Relaxed structures: F-43m AlP(100) on Pnma CuSbS2(001)

6 cells of AlP(100) on 4 of CuSbS2(001), with [011] along [010]; the film is strained by +4.3% and −2.5% in the plane and −0.8% along its normal. The learned potential PET-MAD placed the film on the substrate, for up to three pairs of terminations. DFT then relaxed up to 6 Å on each side of the interface, with the rest of the substrate held and the rest of the film rigid, and the same atoms of each slab alone.

The strained slab of F-43m AlP(100) alone (42 Al and 42 P atoms), relaxed in r2SCAN+rVV10:
84
Lattice="-7.5376 0 0 -3.7688 -12.0849 0 0 0 33.6" pbc="T T F"
P -6.296 -9.57 7.08
P -2.527 -5.542 7.08
P -6.296 -1.515 7.081
Al -7.72 -9.552 8.762
Al -4.872 -9.552 8.762
Al -8.641 -5.524 8.761
Al -3.952 -5.524 8.761
Al -7.72 -1.496 8.762
Al -4.872 -1.496 8.763
P -8.183 -11.566 9.986
P -4.41 -11.566 9.986
P -8.179 -7.538 9.986
P -4.414 -7.538 9.986
P -8.183 -3.511 9.986
P -4.41 -3.511 9.986
Al -10.065 -11.553 11.413
Al -6.297 -11.585 11.409
Al -2.528 -7.556 11.409
Al -6.297 -7.525 11.413
Al -6.297 -3.528 11.409
Al -2.528 -3.496 11.412
P -10.066 -9.554 12.715
P -6.297 -9.556 12.705
P -6.297 -5.526 12.715
P -2.528 -5.527 12.705
P -6.297 -1.499 12.706
P -2.528 -1.497 12.716
Al -8.181 -9.555 14.118
Al -4.412 -9.555 14.118
Al -8.181 -5.527 14.118
Al -4.412 -5.527 14.118
Al -4.412 -1.499 14.118
Al -0.644 -1.499 14.118
P -8.181 -11.57 15.422
P -4.413 -11.57 15.422
P -8.181 -7.542 15.422
P -4.413 -7.542 15.422
P -8.181 -3.513 15.422
P -4.413 -3.513 15.422
Al -10.066 -11.569 16.827
Al -6.297 -11.569 16.827
Al -6.297 -7.541 16.827
Al -2.528 -7.541 16.827
Al -6.297 -3.513 16.827
Al -2.528 -3.513 16.827
P -10.066 -9.556 18.131
P -6.297 -9.556 18.131
P -6.297 -5.527 18.131
P -2.528 -5.527 18.131
P -6.297 -1.499 18.131
P -2.528 -1.499 18.131
Al -8.181 -9.555 19.536
Al -4.412 -9.555 19.536
Al -8.181 -5.527 19.536
Al -4.412 -5.527 19.536
Al -4.412 -1.499 19.536
Al -0.644 -1.499 19.536
P -8.182 -11.569 20.809
P -4.414 -7.541 20.809
P -8.182 -3.513 20.809
P -4.416 -11.569 20.861
P -8.185 -7.54 20.861
P -4.416 -3.512 20.861
Al -10.029 -11.564 22.229
Al -6.337 -11.563 22.234
Al -6.261 -7.535 22.229
Al -2.569 -7.534 22.234
Al -6.337 -3.506 22.234
Al -2.492 -3.507 22.229
P -10.063 -9.552 23.55
P -6.3 -9.546 23.555
P -6.295 -5.524 23.55
P -2.531 -5.518 23.555
P -6.3 -1.49 23.555
P -2.526 -1.496 23.55
Al -4.411 -10.091 24.842
Al -8.184 -9 24.847
Al -8.18 -6.063 24.842
Al -4.415 -4.971 24.847
Al -4.411 -2.034 24.842
Al -0.646 -0.943 24.847
P -4.447 -11.558 26.514
P -8.215 -7.529 26.514
P -4.447 -3.501 26.514

The interface (42 Al, 32 Cu, 42 P, 64 S and 32 Sb atoms), relaxed in r2SCAN+rVV10:
212
Lattice="-7.5376 0 0 -3.7688 -12.0849 0 0 0 60.48" pbc="T T F"
Sb -6.59 -7.59 7.37
Sb -2.821 -7.59 7.37
Sb -6.59 -1.548 7.37
Sb -2.821 -1.548 7.37
S -10.359 -11.304 7.749
S -6.591 -11.304 7.749
S -6.591 -5.261 7.749
S -2.822 -5.261 7.749
Cu -8.473 -10.59 8.817
Cu -4.704 -10.59 8.817
Cu -8.473 -4.547 8.817
Cu -4.704 -4.547 8.817
S -8.476 -8.328 8.946
S -4.707 -8.328 8.946
S -4.707 -2.286 8.946
S -0.938 -2.286 8.946
S -8.484 -11.32 10.982
S -4.715 -11.32 10.982
S -8.484 -5.277 10.982
S -4.715 -5.277 10.982
Cu -8.481 -7.557 11.081
Cu -4.712 -7.557 11.081
Cu -4.712 -1.514 11.081
Cu -0.943 -1.514 11.081
S -6.595 -8.311 12.14
S -2.827 -8.311 12.14
S -6.595 -2.269 12.14
S -2.827 -2.269 12.14
Sb -10.364 -10.715 12.624
Sb -6.595 -10.715 12.624
Sb -6.595 -4.672 12.624
Sb -2.827 -4.672 12.624
Sb -8.48 -7.412 14.457
Sb -4.711 -7.412 14.457
Sb -4.711 -1.37 14.457
Sb -0.942 -1.37 14.457
S -8.48 -9.816 14.941
S -4.711 -9.816 14.941
S -8.48 -3.773 14.941
S -4.711 -3.773 14.941
Cu -10.364 -10.57 16.025
Cu -6.595 -10.57 16.025
Cu -6.595 -4.528 16.025
Cu -2.827 -4.528 16.025
S -6.595 -6.801 16.111
S -2.827 -6.801 16.111
S -6.595 -0.758 16.111
S -2.827 -0.758 16.111
S -10.364 -9.822 18.178
S -6.595 -9.822 18.178
S -6.595 -3.78 18.178
S -2.827 -3.78 18.178
Cu -6.595 -7.549 18.264
Cu -2.827 -7.549 18.264
Cu -6.595 -1.506 18.264
Cu -2.827 -1.506 18.264
S -8.48 -6.795 19.347
S -4.711 -6.795 19.347
S -4.711 -0.752 19.347
S -0.942 -0.752 19.347
Sb -8.48 -10.434 19.832
Sb -4.711 -10.434 19.832
Sb -8.48 -4.391 19.832
Sb -4.711 -4.391 19.832
Sb -6.595 -7.694 21.665
Sb -2.827 -7.694 21.665
Sb -6.595 -1.651 21.665
Sb -2.827 -1.651 21.665
S -10.364 -11.333 22.149
S -6.595 -11.333 22.149
S -6.595 -5.29 22.149
S -2.827 -5.29 22.149
Cu -8.48 -10.579 23.232
Cu -4.711 -10.579 23.232
Cu -8.48 -4.536 23.232
Cu -4.711 -4.536 23.232
S -8.48 -8.305 23.319
S -4.711 -8.305 23.319
S -4.711 -2.263 23.319
S -0.942 -2.263 23.319
S -8.48 -11.327 25.385
S -4.711 -11.327 25.385
S -8.48 -5.284 25.385
S -4.711 -5.284 25.385
Cu -8.48 -7.557 25.471
Cu -4.711 -7.557 25.471
Cu -4.711 -1.515 25.471
Cu -0.942 -1.515 25.471
S -6.595 -8.311 26.555
S -2.827 -8.311 26.555
S -6.595 -2.269 26.555
S -2.827 -2.269 26.555
Sb -10.364 -10.715 27.039
Sb -6.595 -10.715 27.039
Sb -6.595 -4.672 27.039
Sb -2.827 -4.672 27.039
Sb -8.48 -7.412 28.872
Sb -4.711 -7.412 28.872
Sb -4.711 -1.37 28.872
Sb -0.942 -1.37 28.872
S -8.48 -9.816 29.357
S -4.711 -9.816 29.357
S -8.48 -3.773 29.357
S -4.711 -3.773 29.357
Cu -6.594 -4.618 30.156
Cu -10.364 -10.705 30.328
Cu -6.592 -10.553 30.38
Cu -2.814 -4.496 30.429
S -2.805 -6.78 30.538
S -6.593 -0.889 30.516
S -2.822 -0.719 30.516
S -6.569 -6.783 30.617
S -3.271 -3.525 32.393
S -10.447 -10.056 32.518
S -6.703 -9.833 32.528
Cu -6.102 -7.676 32.646
Cu -2.845 -7.729 32.557
Cu -2.905 -1.369 32.698
Sb -1.621 -4.803 33.588
S -6.933 -3.669 33.675
S -4.502 -6.927 33.995
S -4.662 -0.65 34.058
S -1.199 -0.59 34.088
Sb -4.822 -10.166 34.183
S -8.661 -7.564 34.226
Sb -8.582 -10.129 34.316
Cu -6.687 -1.514 34.64
Al -3.018 -7.689 35.543
Al -2.955 -0.486 35.6
Sb -3.485 -4.196 35.696
Al -6.374 -4.203 35.847
P -10.459 -9.887 36.541
P -6.742 -10.406 36.568
P -6.671 -6.311 36.755
P -6.63 -2.106 36.853
P -2.882 -2.216 37.108
P -2.947 -6.085 37.214
Al -4.82 -10.158 38.031
Al -8.596 -10.12 38.076
Al -8.389 -6.068 38.29
Al -0.874 -2.16 38.325
Al -4.993 -6.141 38.356
Al -4.88 -2.085 38.364
P -8.593 -12.084 39.517
P -8.558 -8.159 39.494
P -4.837 -8.227 39.514
P -1.02 -0.042 39.469
P -8.545 -4.116 39.643
P -4.822 -4.11 39.631
Al -6.703 -8.166 40.95
Al -2.922 -8.152 40.915
Al -6.7 -0.057 40.943
Al -2.913 -0.059 40.917
Al -6.679 -4.105 41.025
Al -2.922 -4.113 40.988
P -10.46 -10.151 42.262
P -6.691 -10.151 42.262
P -6.691 -6.123 42.262
P -2.922 -6.123 42.262
P -6.691 -2.095 42.262
P -2.922 -2.095 42.262
Al -8.575 -10.151 43.667
Al -4.806 -10.151 43.667
Al -8.575 -6.122 43.667
Al -4.806 -6.122 43.667
Al -4.806 -2.094 43.667
Al -1.038 -2.094 43.667
P -8.575 -8.137 44.971
P -4.807 -8.137 44.971
P -8.575 -4.109 44.971
P -4.807 -4.109 44.971
P -4.807 -0.08 44.971
P -1.038 -0.08 44.971
Al -6.691 -8.137 46.376
Al -2.922 -8.137 46.376
Al -6.691 -4.108 46.376
Al -2.922 -4.108 46.376
Al -6.691 -0.08 46.376
Al -2.922 -0.08 46.376
P -10.46 -10.151 47.68
P -6.691 -10.151 47.68
P -6.691 -6.123 47.68
P -2.922 -6.123 47.68
P -6.691 -2.095 47.68
P -2.922 -2.095 47.68
Al -8.576 -10.145 49.075
Al -4.807 -10.145 49.093
Al -8.576 -6.117 49.093
Al -4.807 -6.116 49.075
Al -4.807 -2.088 49.093
Al -1.038 -2.088 49.075
P -8.577 -8.147 50.381
P -4.808 -8.114 50.381
P -8.576 -4.086 50.381
P -4.809 -4.119 50.381
P -4.808 -0.058 50.381
P -1.04 -0.091 50.381
Al -6.692 -8.127 51.807
Al -2.924 -8.126 51.808
Al -6.693 -4.097 51.808
Al -2.923 -4.099 51.807
Al -6.692 -0.071 51.807
Al -2.924 -0.069 51.808
Al -8.578 -10.145 53.227
P -6.408 -10.14 53.163
P -3.209 -10.141 53.156
P -6.978 -6.113 53.156
Al -4.809 -6.117 53.227
P -2.639 -6.112 53.163
P -6.408 -2.084 53.163
P -3.209 -2.085 53.156
Al -1.04 -2.088 53.227

The strained slab of F-43m AlP(100) alone (42 Al and 42 P atoms), relaxed in r2SCAN+rVV10:
84
Lattice="-7.5376 0 0 -3.7688 -12.0849 0 0 0 30.24" pbc="T T F"
P -10.515 -10.212 6.887
P -6.746 -9.938 6.887
P -6.745 -6.235 6.881
P -2.977 -5.862 6.887
Al -6.743 -4.031 6.865
P -2.977 -2.2 6.887
P -6.745 -1.828 6.881
Al -2.978 -8.037 7.302
Al -2.977 -0.027 7.309
Al -8.631 -10.074 8.312
Al -4.862 -10.073 8.313
Al -8.633 -5.99 8.323
Al -4.859 -5.991 8.323
Al -4.859 -2.073 8.323
Al -1.095 -2.074 8.323
P -8.651 -8.043 9.641
P -4.842 -8.042 9.641
P -4.842 -0.021 9.641
P -1.114 -0.021 9.64
P -8.618 -4.032 9.699
P -4.875 -4.032 9.699
Al -6.747 -8.055 11.05
Al -6.746 -0.008 11.05
Al -2.978 -8.053 11.079
Al -6.746 -4.032 11.094
Al -2.978 -4.032 11.074
Al -2.978 -0.009 11.079
P -10.517 -10.074 12.372
P -6.748 -10.074 12.372
P -6.748 -6.046 12.372
P -2.979 -6.046 12.372
P -6.748 -2.018 12.372
P -2.979 -2.018 12.372
Al -8.632 -10.074 13.777
Al -4.863 -10.074 13.777
Al -8.632 -6.045 13.777
Al -4.863 -6.045 13.777
Al -4.863 -2.017 13.777
Al -1.094 -2.017 13.777
P -8.632 -8.06 15.081
P -4.863 -8.06 15.081
P -8.632 -4.032 15.081
P -4.863 -4.032 15.081
P -4.863 -0.003 15.081
P -1.095 -0.003 15.081
Al -6.748 -8.06 16.486
Al -2.979 -8.06 16.486
Al -6.748 -4.031 16.486
Al -2.979 -4.031 16.486
Al -6.748 -0.003 16.486
Al -2.979 -0.003 16.486
P -10.517 -10.074 17.79
P -6.748 -10.074 17.79
P -6.748 -6.046 17.79
P -2.979 -6.046 17.79
P -6.748 -2.018 17.79
P -2.979 -2.018 17.79
Al -8.633 -10.068 19.185
Al -4.864 -10.068 19.203
Al -8.633 -6.04 19.203
Al -4.864 -6.039 19.185
Al -4.864 -2.011 19.203
Al -1.095 -2.011 19.185
P -8.633 -12.066 20.491
P -8.634 -8.07 20.492
P -4.864 -8.037 20.491
P -8.633 -4.009 20.491
P -4.865 -4.042 20.492
P -1.097 -0.014 20.492
Al -10.517 -12.079 21.917
Al -6.75 -12.077 21.918
Al -6.748 -8.05 21.917
Al -2.981 -8.049 21.918
Al -6.75 -4.02 21.918
Al -2.979 -4.022 21.917
Al -8.634 -10.068 23.337
P -6.465 -10.063 23.273
P -3.266 -10.064 23.266
P -7.035 -6.036 23.266
Al -4.866 -6.04 23.337
P -2.696 -6.035 23.273
P -6.465 -2.007 23.273
P -3.266 -2.008 23.266
Al -1.097 -2.011 23.337

The interface (42 Al, 32 Cu, 42 P, 64 S and 32 Sb atoms), relaxed in r2SCAN+rVV10:
212
Lattice="-7.5376 0 0 -3.7688 -12.0849 0 0 0 60.48" pbc="T T F"
S -10.365 -9.741 7.351
S -6.596 -9.741 7.351
S -6.596 -3.698 7.351
S -2.828 -3.698 7.351
Cu -6.593 -7.637 8.017
Cu -2.824 -7.637 8.017
Cu -6.593 -1.595 8.017
Cu -2.824 -1.595 8.017
S -8.477 -6.613 8.443
S -4.709 -6.613 8.443
S -4.709 -0.571 8.443
S -0.94 -0.571 8.443
Sb -8.48 -10.276 8.994
Sb -4.711 -10.276 8.994
Sb -8.48 -4.234 8.994
Sb -4.711 -4.234 8.994
Sb -6.598 -7.644 10.976
Sb -2.829 -7.644 10.976
Sb -6.598 -1.601 10.976
Sb -2.829 -1.601 10.976
S -10.364 -11.298 11.436
S -6.596 -11.298 11.436
S -6.596 -5.255 11.436
S -2.827 -5.255 11.436
Cu -8.48 -10.579 12.502
Cu -4.711 -10.579 12.502
Cu -8.48 -4.536 12.502
Cu -4.711 -4.536 12.502
S -8.48 -8.305 12.588
S -4.711 -8.305 12.588
S -4.711 -2.263 12.588
S -0.942 -2.263 12.588
S -8.48 -11.327 14.655
S -4.711 -11.327 14.655
Cu -8.48 -7.557 14.741
Cu -4.711 -7.557 14.741
S -8.48 -5.284 14.655
S -4.711 -5.284 14.655
Cu -4.711 -1.515 14.741
Cu -0.942 -1.515 14.741
S -6.595 -8.311 15.824
S -2.827 -8.311 15.824
S -6.595 -2.269 15.824
S -2.827 -2.269 15.824
Sb -10.364 -10.715 16.309
Sb -6.595 -10.715 16.309
Sb -6.595 -4.672 16.309
Sb -2.827 -4.672 16.309
Sb -8.48 -7.412 18.142
Sb -4.711 -7.412 18.142
Sb -4.711 -1.37 18.142
Sb -0.942 -1.37 18.142
S -8.48 -9.816 18.626
S -4.711 -9.816 18.626
S -8.48 -3.773 18.626
S -4.711 -3.773 18.626
Cu -10.364 -10.57 19.709
Cu -6.595 -10.57 19.709
Cu -6.595 -4.528 19.709
Cu -2.827 -4.528 19.709
S -6.595 -6.801 19.796
S -2.827 -6.801 19.796
S -6.595 -0.758 19.796
S -2.827 -0.758 19.796
S -10.364 -9.822 21.862
S -6.595 -9.822 21.862
Cu -6.595 -7.549 21.948
Cu -2.827 -7.549 21.948
S -6.595 -3.78 21.862
S -2.827 -3.78 21.862
Cu -6.595 -1.506 21.948
Cu -2.827 -1.506 21.948
S -8.48 -6.795 23.032
S -4.711 -6.795 23.032
S -4.711 -0.752 23.032
S -0.942 -0.752 23.032
Sb -8.48 -10.434 23.516
Sb -4.711 -10.434 23.516
Sb -8.48 -4.391 23.516
Sb -4.711 -4.391 23.516
Sb -6.595 -7.694 25.349
Sb -2.827 -7.694 25.349
Sb -6.595 -1.651 25.349
Sb -2.827 -1.651 25.349
S -10.364 -11.333 25.834
S -6.595 -11.333 25.834
S -6.595 -5.29 25.834
S -2.827 -5.29 25.834
Cu -8.48 -10.579 26.917
Cu -4.711 -10.579 26.917
Cu -8.48 -4.536 26.917
Cu -4.711 -4.536 26.917
S -8.48 -8.305 27.003
S -4.711 -8.305 27.003
S -4.711 -2.263 27.003
S -0.942 -2.263 27.003
S -8.48 -11.327 29.07
S -4.711 -11.327 29.07
S -8.48 -5.284 29.07
S -4.711 -5.284 29.07
Cu -8.48 -7.557 29.156
Cu -4.711 -7.557 29.156
Cu -4.711 -1.515 29.156
Cu -0.942 -1.515 29.156
S -6.597 -2.324 30.117
S -2.804 -8.334 30.224
S -2.841 -2.312 30.155
S -6.614 -8.279 30.317
Sb -6.584 -10.668 30.706
Sb -10.391 -10.684 30.759
Sb -2.774 -4.787 30.79
Sb -6.561 -4.721 30.801
Sb -4.52 -1.547 32.121
Sb -0.889 -1.343 32.386
Sb -4.553 -7.347 32.55
S -8.506 -3.796 32.638
S -4.706 -3.822 32.764
Sb -8.421 -7.538 32.959
S -4.439 -9.696 33.35
S -8.267 -9.804 33.781
S -6.441 -6.379 33.999
S -2.769 -0.932 33.998
S -2.959 -6.44 34.348
S -6.867 -1.127 34.318
Cu -1.623 -4.597 34.612
Cu -10.202 -10.994 34.724
Cu -5.365 -2.75 34.698
Cu -4.792 -9.751 35.54
Al -4.901 -6.018 35.838
Al -1.224 -1.514 35.751
Al -8.604 -9.554 36.104
P -5.03 -3.833 36.608
P -1.286 -3.654 36.607
P -8.847 -11.763 36.672
P -5.022 -11.577 36.821
P -8.691 -7.439 36.819
P -4.963 -7.985 36.929
Al -6.92 -3.729 38.042
Al -6.956 -11.682 38.149
Al -3.151 -3.672 38.06
Al -10.653 -11.703 38.203
Al -3.024 -7.727 38.226
Al -6.886 -7.72 38.265
P -3.129 -5.654 39.446
P -6.911 -1.705 39.403
P -3.177 -1.662 39.401
P -6.912 -9.738 39.531
P -3.111 -9.726 39.533
P -6.896 -5.659 39.476
Al -1.268 -1.665 40.831
Al -8.784 -9.723 40.923
Al -5.013 -9.72 40.899
Al -8.792 -5.677 40.871
Al -5.007 -5.674 40.871
Al -5.043 -1.67 40.854
P -8.791 -11.731 42.179
P -5.022 -11.731 42.179
P -8.791 -7.702 42.179
P -5.022 -7.702 42.179
P -5.022 -3.674 42.179
P -1.254 -3.674 42.179
Al -10.675 -11.73 43.584
Al -6.907 -11.73 43.584
Al -6.907 -7.702 43.584
Al -3.138 -7.702 43.584
Al -6.907 -3.674 43.584
Al -3.138 -3.674 43.584
P -6.907 -9.717 44.888
P -3.138 -9.717 44.888
P -6.907 -5.688 44.888
P -3.138 -5.688 44.888
P -6.907 -1.66 44.888
P -3.138 -1.66 44.888
Al -8.791 -9.716 46.293
Al -5.022 -9.716 46.293
Al -8.791 -5.688 46.293
Al -5.022 -5.688 46.293
Al -5.022 -1.66 46.293
Al -1.253 -1.66 46.293
P -8.791 -11.731 47.597
P -5.022 -11.731 47.597
P -8.791 -7.702 47.597
P -5.022 -7.702 47.597
P -5.022 -3.674 47.597
P -1.254 -3.674 47.597
Al -10.676 -11.725 49.01
Al -6.907 -11.724 48.992
Al -6.907 -7.696 49.01
Al -3.138 -7.696 48.992
Al -6.907 -3.668 48.992
Al -3.138 -3.668 49.01
P -6.909 -9.727 50.299
P -3.139 -9.694 50.298
P -6.908 -5.666 50.298
P -3.14 -5.699 50.299
P -6.909 -1.671 50.299
P -3.139 -1.637 50.298
Al -8.793 -9.705 51.725
Al -5.023 -9.707 51.724
Al -8.792 -5.679 51.724
Al -5.024 -5.677 51.725
Al -5.023 -1.651 51.724
Al -1.255 -1.649 51.725
P -9.078 -11.721 53.073
Al -6.909 -11.725 53.144
P -4.739 -11.72 53.08
P -8.508 -7.692 53.08
P -5.309 -7.693 53.073
Al -3.14 -7.696 53.144
Al -6.909 -3.668 53.144
P -4.739 -3.663 53.08
P -1.54 -3.665 53.073
